Relaxed structures from a DFT study of interstitial H in amorphous In-Ga-Zn oxide (In:Ga:Zn = 1:1:2)

They can include metastable forms and reference structures, such as a clean host or a free molecule. Learned potentials proposed many of the starting structures, and made any amorphous part.

A periodic cell (Ga18HIn18O90Zn36, charge +1), relaxed in HSE06:
163
Lattice="12.6079 0 0 0 12.6079 0 0 0 12.6079" pbc="T T T"
O 9.891 0.042 0.117
O 1.572 6.254 0.113
O 5.127 9.818 0.145
O 10.931 9.585 0.159
Zn 9.247 10.814 0.214
Zn 5.366 11.93 0.229
O 3.28 11.969 0.16
O 11.466 6.775 0.312
O 8.183 9.178 0.37
O 1.458 9.975 0.422
In 9.494 7.453 0.699
O 2.512 3.273 0.838
O 7.292 11.883 0.785
O 7.861 5.913 0.948
Zn 11.714 0.385 0.964
In 2.553 1.093 1.007
Ga 6.166 6.603 0.96
Ga 12.424 9.781 1.219
Ga 8.489 0.595 1.314
Zn 2.983 6.762 1.331
Zn 3.457 10.22 1.3
O 8.079 2.357 1.467
Ga 10.779 3.813 1.47
Ga 0.213 6.376 1.519
Zn 6.725 10.022 1.51
O 12.514 4.528 1.563
O 4.613 5.769 1.6
O 4.55 1.526 1.672
O 11.35 2.1 1.83
In 4.592 3.647 1.772
O 12.095 11.368 2.081
O 6.198 7.951 2.233
O 12.493 8.373 2.422
O 3.298 8.469 2.362
O 4.723 11.202 2.626
In 1.07 3.245 2.716
O 9.858 4.755 2.696
Zn 7.994 5.064 2.738
O 9.54 8.013 2.66
O 1.412 1.191 2.77
O 1.623 6.337 2.811
O 9.4 0.167 2.853
Ga 4.907 0.375 3.117
O 6.263 3.965 3.181
Zn 7.386 2.325 3.324
Ga 4.719 7.808 3.358
Zn 1.603 8.278 3.421
O 7.361 10.285 3.411
O 3.053 3.635 3.511
O 6.595 0.643 3.721
In 10.568 1.692 3.746
In 7.751 8.309 3.777
Ga 10.957 8.267 3.773
Ga 12.181 11.272 3.907
Zn 8.131 11.975 4.028
O 12.087 3.367 4.166
Zn 2.635 5.395 4.192
Zn 10.902 4.976 4.258
O 7.5 6.25 4.285
O 3.645 0.674 4.432
Zn 5.621 10.677 4.402
Ga 1.788 0.452 4.468
O 8.885 2.647 4.495
O 11.677 6.738 4.454
O 1.344 11.267 4.542
O 4.306 6.418 4.599
O 11.222 9.88 4.632
O 11.791 0.276 4.659
O 5.45 8.764 4.735
In 5.888 4.991 4.978
Zn 3.576 2.463 5.173
O 9.194 8.249 5.323
O 1.686 8.374 5.303
O 1.636 1.861 5.798
O 1.437 5.027 5.776
O 8.937 11.832 5.827
In 0.474 6.872 5.955
Zn 9.741 10.016 6.035
O 5.737 11.661 6.049
In 0.06 3.199 6.113
O 4.587 3.827 6.147
O 10.138 4.86 6.068
In 8.746 6.392 6.065
Zn 1.87 10.163 6.154
Zn 10.73 0.005 6.287
In 4.494 7.984 6.438
O 10.823 1.952 6.536
In 8.888 3.095 6.491
O 7.239 4.907 6.648
Zn 7.32 12.563 6.821
O 3.725 9.839 6.91
Zn 3.097 4.888 6.962
Ga 4.234 11.954 7.058
O 4.146 1.247 7.204
O 7.354 1.884 7.327
O 2.235 11.963 7.31
O 6.392 7.83 7.407
Zn 5.529 2.533 7.518
O 3.2 6.751 7.518
O 11.826 6.987 7.572
O 11.162 11.349 7.718
In 2.218 1.476 7.932
O 9.245 9.498 7.908
O 12.231 3.788 8.031
Zn 10.752 5.127 8.032
Zn 7.237 9.415 8.085
O 9.031 6.502 8.247
O 1.184 9.567 8.179
O 2.476 3.672 8.333
Zn 10.314 8.016 8.346
In 6.882 6.038 8.402
O 7.582 11.36 8.413
O 9.444 3.497 8.531
In 10.998 1.956 8.638
In 0.428 11.505 8.708
O 0.349 1.017 8.806
Zn 0.437 7.956 8.793
Ga 9.489 11.276 8.763
In 3.152 9.98 8.938
O 4.603 11.528 8.871
O 9.64 0.462 9.213
Zn 0.934 4.531 9.211
Zn 7.755 2.877 9.296
O 5.11 5.734 9.353
O 5.617 2.913 9.495
In 3.255 6.554 9.647
Zn 3.734 3.277 9.822
O 1.168 6.43 9.784
Zn 6.315 11.549 9.816
O 11.477 8.275 10.078
O 6.498 9.45 10.143
O 2.697 1.658 10.17
O 7.433 4.974 10.207
O 11.078 5.327 10.161
O 2.268 11.395 10.2
Zn 9.18 5.618 10.286
O 3.706 8.484 10.272
Zn 3.759 0.07 10.352
O 9.508 10.468 10.524
O 12.431 11.141 10.735
Zn 0.735 1.617 10.756
O 11.288 2.083 10.752
H 10.088 7.696 10.779
O 3.443 4.838 11.044
Ga 5.671 5.098 11.015
Zn 8.135 9.116 11.023
Ga 11.206 9.873 10.971
O 5.566 0.191 11.114
Zn 9.568 0.985 11.062
O 8.027 2.19 11.109
O 0.646 3.802 11.127
O 9.208 7.424 11.129
Ga 11.342 3.832 11.203
Zn 12.29 6.674 11.158
Zn 6.079 2.032 11.256
Ga 5.233 8.705 11.296
O 5.677 6.934 11.821
Ga 1.456 11.392 11.842
Ga 2.003 4.519 12.176
O 0.815 0.514 12.434
O 5.867 3.79 12.359
O 10.018 4.081 12.44
Zn 8.018 3.566 12.557

A periodic cell (Ga18HIn18O90Zn36, charge -1), relaxed in r2SCAN:
163
Lattice="12.6079 0 0 0 12.6079 0 0 0 12.6079" pbc="T T T"
O 9.86 0.109 0.132
Zn 7.982 3.725 0.052
O 1.684 6.169 0.068
Zn 9.149 10.912 0.113
O 3.316 11.952 0.076
O 10.918 9.578 0.2
O 5.126 9.835 0.183
Zn 5.382 11.974 0.232
O 11.583 6.842 0.325
O 8.17 9.28 0.436
O 1.454 9.998 0.429
In 9.629 7.641 0.666
O 2.535 3.198 0.793
O 7.265 11.954 0.817
Zn 11.698 0.38 0.935
In 2.593 1.048 0.975
O 7.818 5.655 0.961
Ga 6.205 6.495 0.964
Ga 12.421 9.819 1.245
Zn 3.018 6.757 1.288
Zn 3.443 10.224 1.268
Ga 8.472 0.654 1.366
Ga 0.301 6.225 1.392
O 8.094 2.427 1.538
Ga 10.768 3.775 1.487
O 12.543 4.417 1.453
O 4.604 5.722 1.544
Zn 6.699 10.042 1.541
O 4.591 1.473 1.678
In 4.607 3.617 1.799
O 11.395 2.071 1.855
O 12.077 11.419 2.08
O 6.247 7.885 2.203
O 3.274 8.471 2.268
O 12.5 8.57 2.576
O 4.71 11.169 2.638
In 1.023 3.103 2.656
O 9.935 4.77 2.741
O 1.562 6.35 2.749
O 9.607 7.96 2.689
O 1.446 1.067 2.753
Zn 8.035 4.981 2.81
O 9.402 0.151 2.878
Ga 4.919 0.333 3.147
O 6.214 3.975 3.277
Ga 4.708 7.788 3.251
Zn 7.335 2.353 3.402
O 3.01 3.537 3.45
Zn 1.612 8.259 3.411
O 7.342 10.252 3.445
O 6.615 0.622 3.729
In 10.575 1.675 3.781
In 7.783 8.264 3.77
Ga 11.012 8.28 3.84
Ga 12.187 11.243 3.902
Zn 8.129 11.94 4.044
O 12.107 3.34 4.138
Zn 2.537 5.297 4.077
Zn 11.051 5.041 4.249
O 7.585 6.22 4.292
O 4.123 6.379 4.338
Zn 5.588 10.608 4.442
Ga 1.791 0.404 4.493
O 3.658 0.637 4.472
O 8.897 2.654 4.481
O 1.36 11.203 4.538
O 11.796 6.792 4.569
O 11.851 0.263 4.667
O 5.332 8.725 4.688
O 11.214 9.91 4.714
Zn 3.567 2.459 5.127
In 5.861 5.124 5.102
O 9.219 8.228 5.35
O 1.907 8.308 5.302
O 1.455 4.929 5.718
O 1.637 1.838 5.79
O 8.952 11.795 5.831
In 8.901 6.294 6.028
In 0.045 3.206 6.113
O 4.566 3.754 6.135
O 10.328 4.785 6.078
In 0.637 6.828 6.107
Zn 9.745 9.979 6.102
O 5.742 11.63 6.054
In 4.025 7.85 6.177
Zn 1.891 10.184 6.171
Zn 10.748 12.576 6.272
O 10.84 1.912 6.524
In 8.89 3.06 6.5
O 7.465 4.723 6.618
O 5.468 6.47 6.664
Zn 7.331 12.529 6.808
Zn 3.145 4.869 6.95
O 3.746 9.78 6.921
Ga 4.257 11.942 7.085
O 7.357 1.803 7.25
O 4.186 1.214 7.291
O 2.261 11.956 7.279
Zn 5.587 2.513 7.467
O 2.678 6.724 7.533
O 11.818 6.953 7.606
H 6.618 8.179 7.76
O 11.178 11.4 7.756
In 2.227 1.474 7.922
O 9.316 9.531 7.986
O 12.254 3.745 8.069
Zn 10.76 5.097 8.083
O 1.201 9.561 8.12
In 6.786 6.05 8.218
O 8.985 6.523 8.208
Zn 7.313 9.481 8.208
O 2.49 3.657 8.329
O 9.477 3.456 8.539
Zn 10.296 7.981 8.486
O 7.606 11.395 8.452
In 11.013 1.92 8.647
In 0.439 11.478 8.738
O 0.373 0.999 8.836
Zn 0.486 7.937 8.771
Ga 9.517 11.304 8.83
In 3.188 9.932 8.94
O 4.616 11.499 8.908
Zn 0.955 4.536 9.209
O 9.629 0.479 9.282
O 5.668 2.975 9.445
Zn 7.78 3.104 9.39
O 5.081 5.917 9.378
In 3.159 6.548 9.656
Zn 3.78 3.228 9.78
O 1.079 6.405 9.864
Zn 6.339 11.587 9.858
O 11.576 8.351 10.002
O 7.399 5.036 10.107
O 10.988 5.325 10.146
O 2.717 1.646 10.202
O 2.234 11.367 10.171
Zn 9.096 5.842 10.326
O 3.683 8.473 10.337
O 6.502 9.548 10.257
Zn 3.749 0.038 10.382
O 9.467 10.494 10.596
Zn 0.741 1.642 10.765
O 11.286 2.084 10.78
O 12.372 11.133 10.768
O 3.461 4.789 10.979
Ga 5.65 5.146 10.972
Ga 11.152 9.82 10.993
O 5.578 0.251 11.111
Zn 9.526 1.095 11.1
O 0.646 3.768 11.097
Zn 12.076 6.741 11.074
Zn 8.127 8.997 11.056
O 8.028 2.326 11.186
Ga 11.325 3.849 11.197
Zn 6.087 2.088 11.252
O 9.203 7.464 11.258
Ga 5.238 8.705 11.34
O 5.714 6.944 11.849
Ga 1.398 11.378 11.811
Ga 2.045 4.44 12.123
O 5.816 3.804 12.318
O 0.811 0.506 12.425
O 10.04 4.087 12.468

A periodic cell (Ga18HIn18O90Zn36, charge -1), relaxed in HSE06:
163
Lattice="12.6079 0 0 0 12.6079 0 0 0 12.6079" pbc="T T T"
O 9.854 0.147 0.133
Zn 7.954 3.712 0.074
O 1.713 6.126 0.061
Zn 9.143 10.963 0.077
O 3.323 11.973 0.082
O 10.973 9.604 0.193
O 5.139 9.838 0.183
Zn 5.384 11.975 0.207
O 11.636 6.866 0.329
O 1.478 10.028 0.435
O 8.219 9.32 0.458
In 9.744 7.763 0.673
O 2.545 3.179 0.776
O 7.264 11.962 0.809
Zn 11.7 0.396 0.939
In 2.596 1.054 0.982
O 7.743 5.549 0.98
Ga 6.187 6.457 0.978
Zn 3.021 6.753 1.285
Ga 12.459 9.863 1.256
Zn 3.464 10.23 1.279
Ga 8.463 0.661 1.373
Ga 0.333 6.171 1.359
Ga 10.762 3.772 1.493
O 12.547 4.387 1.458
Zn 6.716 10.049 1.537
O 8.072 2.418 1.558
O 4.586 5.694 1.553
O 4.577 1.48 1.703
In 4.593 3.607 1.811
O 11.389 2.073 1.881
O 12.081 11.445 2.092
O 6.25 7.848 2.212
O 3.288 8.457 2.264
O 12.518 8.654 2.612
In 0.993 3.075 2.67
O 9.936 4.764 2.742
O 1.543 6.367 2.736
O 9.633 7.966 2.693
O 4.693 11.176 2.653
O 1.458 1.062 2.758
Zn 8.03 4.954 2.823
O 9.392 0.15 2.874
Ga 4.916 0.333 3.155
O 6.174 3.941 3.314
Ga 4.711 7.773 3.258
Zn 7.319 2.334 3.43
O 2.962 3.544 3.432
Zn 1.628 8.263 3.407
O 7.331 10.215 3.444
O 6.614 0.593 3.726
In 7.797 8.234 3.746
In 10.555 1.67 3.784
Ga 11.046 8.298 3.827
Ga 12.172 11.249 3.914
Zn 8.129 11.909 4.024
Zn 2.522 5.309 4.062
O 12.1 3.335 4.154
Zn 11.037 5.038 4.257
O 7.574 6.202 4.291
O 4.117 6.368 4.34
Zn 5.575 10.587 4.442
Ga 1.806 0.4 4.498
O 3.659 0.656 4.476
O 8.9 2.661 4.481
O 11.782 6.8 4.564
O 1.339 11.217 4.561
O 11.81 0.261 4.668
O 5.291 8.718 4.692
O 11.191 9.916 4.719
Zn 3.54 2.489 5.095
In 5.85 5.12 5.112
O 1.894 8.294 5.307
O 9.151 8.218 5.367
O 1.437 4.936 5.708
O 1.626 1.833 5.791
O 8.943 11.775 5.82
In 8.867 6.291 6.033
In 0.037 3.191 6.117
O 4.548 3.756 6.125
O 10.294 4.8 6.075
In 0.622 6.822 6.085
Zn 9.706 9.962 6.087
O 5.715 11.615 6.052
In 4.02 7.837 6.185
Zn 1.894 10.173 6.183
Zn 10.727 12.572 6.278
O 10.831 1.912 6.535
In 8.876 3.06 6.497
O 7.452 4.73 6.637
O 5.486 6.484 6.654
Zn 7.32 12.505 6.788
Zn 3.12 4.861 6.939
O 3.732 9.747 6.943
Ga 4.254 11.946 7.097
O 7.345 1.786 7.152
O 4.185 1.206 7.33
O 2.273 11.955 7.28
Zn 5.597 2.501 7.442
O 2.691 6.715 7.536
O 11.845 6.966 7.595
H 6.652 8.141 7.804
O 11.185 11.43 7.781
In 2.227 1.473 7.913
O 9.343 9.539 7.991
O 12.24 3.753 8.054
Zn 10.731 5.087 8.081
O 1.2 9.579 8.141
In 6.781 6.066 8.222
O 9.001 6.52 8.213
Zn 7.35 9.465 8.227
O 2.471 3.647 8.311
O 7.619 11.387 8.45
O 9.464 3.442 8.527
Zn 10.317 7.978 8.46
In 11.008 1.916 8.64
In 0.447 11.492 8.74
O 0.38 1.005 8.822
Zn 0.492 7.942 8.771
Ga 9.525 11.314 8.833
In 3.183 9.931 8.946
O 4.618 11.475 8.905
Zn 0.947 4.539 9.197
O 9.629 0.485 9.29
O 5.687 2.986 9.414
Zn 7.784 3.173 9.422
O 5.091 5.933 9.385
In 3.171 6.553 9.642
Zn 3.792 3.234 9.738
Zn 6.337 11.562 9.846
O 1.098 6.411 9.858
O 11.576 8.353 10.004
O 7.399 5.079 10.116
O 2.729 1.652 10.178
O 10.989 5.325 10.154
O 2.25 11.373 10.17
O 3.692 8.473 10.328
O 6.518 9.528 10.278
Zn 3.762 0.049 10.351
Zn 9.104 5.872 10.353
O 9.487 10.497 10.601
Zn 0.754 1.647 10.751
O 11.294 2.095 10.753
O 12.401 11.132 10.762
O 3.457 4.786 10.937
Ga 5.646 5.153 10.975
Ga 11.177 9.833 10.98
O 5.587 0.248 11.091
Zn 9.528 1.134 11.095
O 0.65 3.768 11.089
Zn 12.091 6.742 11.06
Zn 8.142 8.998 11.09
Zn 6.083 2.092 11.221
O 8.021 2.348 11.193
Ga 11.334 3.849 11.194
O 9.211 7.467 11.322
Ga 5.238 8.697 11.345
Ga 1.426 11.398 11.809
O 5.693 6.94 11.873
Ga 2.074 4.409 12.098
O 5.767 3.789 12.287
O 0.822 0.516 12.422
O 10.059 4.062 12.469

A periodic cell (Ga18HIn18O90Zn36, charge -1), relaxed in r2SCAN:
163
Lattice="12.6079 0 0 0 12.6079 0 0 0 12.6079" pbc="T T T"
O 1.78 6.105 0.045
O 9.855 0.085 0.074
Zn 5.369 11.97 0.147
Zn 7.535 3.404 0.226
O 8.165 9.273 0.239
O 11.038 9.709 0.181
O 5.088 9.921 0.319
O 1.576 10.07 0.426
O 11.677 6.991 0.505
O 7.267 11.956 0.726
O 2.552 3.215 0.803
In 9.84 8.055 0.842
Zn 11.681 0.407 0.895
O 7.613 5.382 0.925
Ga 6.131 6.454 0.933
In 2.561 1.07 0.977
Zn 3.081 6.764 1.227
Ga 12.544 9.931 1.218
Ga 8.541 0.566 1.376
O 12.556 4.38 1.401
Ga 0.403 6.158 1.353
Zn 3.411 10.275 1.385
Ga 10.76 3.804 1.479
Zn 6.75 9.947 1.458
O 8.175 2.328 1.617
O 4.537 1.444 1.746
O 11.313 2.082 1.836
In 4.524 3.583 1.818
O 4.616 5.735 1.777
O 12.139 11.498 2.069
O 6.317 7.83 2.172
O 3.38 8.4 2.31
O 9.911 4.906 2.628
O 0.009 8.717 2.573
In 1.017 3.174 2.715
O 1.45 1.142 2.777
Zn 8.021 4.916 2.848
O 1.609 6.334 2.754
O 9.601 8.16 2.848
O 4.485 11.195 2.77
O 9.435 0.111 2.908
Ga 4.844 0.34 3.217
O 6.205 3.837 3.216
Ga 4.789 7.62 3.269
O 7.27 10.26 3.314
Zn 7.329 2.231 3.438
Zn 1.713 8.255 3.388
O 2.986 3.613 3.507
O 6.589 0.527 3.705
Ga 11.193 8.336 3.735
In 10.557 1.705 3.789
In 7.7 8.288 3.841
Ga 12.217 11.278 3.884
Zn 8.124 11.85 3.99
O 12.018 3.435 4.128
Zn 2.586 5.395 4.174
Zn 10.761 5.079 4.327
O 7.49 6.193 4.282
O 8.891 2.789 4.394
Zn 5.511 10.573 4.358
Ga 1.755 0.432 4.511
O 11.679 6.795 4.519
O 1.377 11.225 4.503
O 11.871 0.296 4.649
O 3.63 0.677 4.578
O 4.288 6.345 4.59
O 5.498 8.652 4.639
O 11.268 9.907 4.701
In 5.861 4.9 5.007
Zn 3.497 2.507 5.175
O 1.752 8.328 5.265
O 1.405 5.027 5.745
O 8.663 8.448 5.671
O 1.567 1.897 5.764
O 8.967 11.765 5.758
In 0.5 6.907 6.032
O 5.699 11.601 5.967
In 12.597 3.282 6.093
O 10.025 4.946 6.102
Zn 9.909 9.997 6.059
Zn 1.93 10.112 6.093
Zn 10.711 0.017 6.217
O 4.486 3.813 6.167
In 8.406 6.376 6.287
O 10.736 1.957 6.446
In 4.578 7.882 6.393
In 8.766 3.13 6.454
O 7.179 4.644 6.598
Zn 7.31 12.507 6.66
O 3.766 9.745 6.824
O 7.267 1.76 7.033
Zn 3.033 4.885 6.973
Ga 4.232 12.062 6.968
O 2.27 11.98 7.167
O 4.187 1.32 7.332
O 6.498 7.756 7.327
Zn 7.605 9.329 7.348
Zn 5.633 2.651 7.468
O 3.237 6.73 7.471
O 11.918 6.959 7.664
O 11.175 11.479 7.702
In 2.163 1.477 7.859
O 9.512 9.502 7.922
O 12.133 3.745 8.021
O 1.2 9.55 8.099
Zn 10.576 5.095 8.151
O 7.617 11.193 8.207
O 2.336 3.643 8.277
O 9.079 6.484 8.281
O 9.403 3.401 8.501
Zn 10.389 7.915 8.47
In 10.949 1.878 8.578
Ga 9.493 11.25 8.747
In 0.445 11.462 8.669
O 0.324 0.979 8.779
In 3.205 9.934 8.831
O 4.606 11.532 8.754
Zn 0.564 7.916 8.9
Zn 0.774 4.678 9.165
O 9.546 0.417 9.27
In 7.186 6.886 9.3
O 5.325 5.89 9.353
O 5.622 3.104 9.553
Zn 3.632 3.16 9.646
Zn 7.926 3.376 9.621
In 3.407 6.556 9.608
H 6.354 9.315 9.623
Zn 6.377 11.668 9.55
O 1.381 6.408 9.714
O 11.59 8.393 10.037
O 2.692 1.565 10.122
O 11.303 5.28 10.075
O 2.259 11.338 10.101
Zn 3.768 -0.001 10.279
O 3.733 8.538 10.277
O 6.299 9.806 10.459
O 9.432 10.389 10.524
O 7.453 5.016 10.6
Zn 0.727 1.602 10.702
O 11.252 2.078 10.716
O 12.41 11.202 10.727
Ga 5.552 4.724 10.792
O 3.545 4.707 10.899
Zn 8.234 8.675 10.886
O 5.616 0.13 10.97
Ga 11.187 9.914 10.963
Zn 9.517 1.119 11.068
Zn 6.028 1.939 11.146
O 0.742 3.657 11.065
Ga 11.446 3.832 11.148
O 7.959 2.265 11.238
Zn 11.455 6.81 11.191
Ga 5.09 8.766 11.514
O 9.479 7.239 11.582
Ga 1.482 11.429 11.761
Zn 8.81 5.502 11.878
Ga 2.113 4.4 12.049
O 5.434 7.022 11.968
O 0.806 0.518 12.405
O 5.598 3.564 12.372
O 10.126 4.13 12.402
Zn 8.851 11.03 12.36
O 3.337 12.046 12.595

A periodic cell (Ga18HIn18O90Zn36, charge -1), relaxed in HSE06:
163
Lattice="12.6079 0 0 0 12.6079 0 0 0 12.6079" pbc="T T T"
O 3.333 12.063 0.01
O 9.849 0.09 0.063
O 1.792 6.085 0.054
Zn 5.368 11.957 0.11
Zn 7.506 3.392 0.227
O 11.071 9.704 0.173
O 8.197 9.274 0.252
O 5.088 9.93 0.33
O 1.586 10.087 0.436
O 11.694 6.984 0.519
O 7.266 11.947 0.71
O 2.561 3.203 0.786
In 9.877 8.074 0.849
Zn 11.678 0.404 0.894
O 7.588 5.376 0.919
Ga 6.109 6.45 0.939
In 2.556 1.078 0.988
Zn 3.087 6.761 1.241
Ga 12.559 9.944 1.223
Ga 0.417 6.139 1.348
Ga 8.532 0.559 1.359
O 12.56 4.371 1.436
Zn 3.422 10.284 1.404
Ga 10.764 3.802 1.477
Zn 6.77 9.949 1.451
O 8.15 2.309 1.607
O 4.515 1.456 1.776
O 11.3 2.079 1.836
In 4.511 3.575 1.813
O 4.606 5.697 1.753
O 12.142 11.502 2.074
O 6.306 7.808 2.194
O 3.383 8.398 2.33
O 9.888 4.863 2.633
O 0.002 8.738 2.58
In 0.999 3.159 2.739
O 1.454 1.144 2.786
Zn 8 4.934 2.834
O 1.606 6.35 2.751
O 9.6 8.155 2.84
O 4.46 11.202 2.81
O 9.422 0.101 2.884
Ga 4.839 0.343 3.229
O 6.194 3.828 3.216
Ga 4.79 7.646 3.296
O 7.265 10.241 3.318
Zn 7.329 2.225 3.433
Zn 1.703 8.26 3.392
O 2.953 3.625 3.491
O 6.582 0.52 3.703
Ga 11.188 8.339 3.729
In 10.542 1.687 3.768
In 7.706 8.279 3.841
Ga 12.206 11.282 3.889
Zn 8.12 11.845 3.975
O 12.009 3.418 4.141
Zn 2.588 5.409 4.163
Zn 10.744 5.063 4.324
O 7.483 6.194 4.283
O 8.894 2.735 4.413
Zn 5.51 10.571 4.373
Ga 1.769 0.426 4.518
O 11.654 6.787 4.498
O 1.355 11.238 4.525
O 11.827 0.291 4.643
O 3.629 0.695 4.588
O 4.298 6.345 4.578
O 5.505 8.652 4.668
O 11.252 9.909 4.689
In 5.857 4.899 4.988
Zn 3.466 2.532 5.15
O 1.69 8.326 5.269
O 1.397 5.032 5.733
O 8.661 8.424 5.666
O 8.957 11.757 5.749
O 1.552 1.893 5.763
In 0.461 6.885 6
Zn 9.884 9.99 6.037
O 5.676 11.62 5.972
In 12.583 3.262 6.095
O 4.481 3.818 6.136
O 9.998 4.942 6.096
Zn 1.926 10.094 6.11
Zn 10.697 0.014 6.225
In 8.386 6.363 6.293
In 4.614 7.88 6.422
O 10.741 1.951 6.472
In 8.766 3.12 6.452
O 7.172 4.628 6.566
Zn 7.309 12.499 6.663
O 3.755 9.705 6.842
O 7.269 1.757 7.029
Zn 3.026 4.886 6.959
Ga 4.223 12.103 6.968
O 2.283 11.994 7.16
O 6.521 7.737 7.335
O 4.176 1.344 7.355
Zn 5.637 2.66 7.437
Zn 7.627 9.308 7.376
O 3.304 6.707 7.477
O 11.929 6.98 7.648
O 11.183 11.491 7.718
In 2.153 1.486 7.853
O 9.532 9.506 7.91
O 12.134 3.753 8.008
Zn 10.562 5.085 8.149
O 1.206 9.579 8.12
O 7.63 11.184 8.212
O 2.327 3.643 8.258
O 9.07 6.482 8.274
O 9.404 3.395 8.492
Zn 10.391 7.909 8.46
In 10.951 1.878 8.58
Ga 9.505 11.249 8.745
In 0.446 11.473 8.681
O 4.596 11.541 8.736
O 0.329 0.981 8.774
In 3.208 9.949 8.832
Zn 0.562 7.927 8.891
Zn 0.777 4.691 9.157
O 9.56 0.417 9.269
In 7.197 6.897 9.321
O 5.344 5.915 9.389
O 5.62 3.119 9.535
Zn 6.357 11.64 9.536
Zn 3.627 3.172 9.623
Zn 7.942 3.394 9.628
In 3.428 6.571 9.606
O 1.412 6.422 9.681
H 6.443 9.289 9.702
O 11.591 8.389 10.037
O 2.69 1.579 10.103
O 11.323 5.287 10.07
O 2.274 11.346 10.11
Zn 3.768 0.02 10.248
O 3.734 8.551 10.269
O 6.279 9.832 10.485
O 9.458 10.388 10.52
O 7.458 5.018 10.611
Zn 0.736 1.611 10.7
O 11.257 2.094 10.7
O 12.436 11.191 10.728
Ga 5.557 4.708 10.781
O 3.549 4.709 10.881
Zn 8.268 8.655 10.91
O 5.608 0.138 10.951
Ga 11.209 9.914 10.958
Zn 9.526 1.13 11.059
Zn 6.04 1.941 11.106
O 0.747 3.666 11.068
Ga 11.456 3.841 11.137
O 7.963 2.271 11.233
Zn 11.461 6.815 11.199
Ga 5.08 8.783 11.517
O 9.501 7.229 11.621
Ga 1.505 11.44 11.768
Zn 8.808 5.503 11.9
Ga 2.132 4.392 12.04
O 5.404 7.056 12
Zn 8.853 11.032 12.34
O 0.813 0.522 12.405
O 5.587 3.55 12.353
O 10.153 4.142 12.4
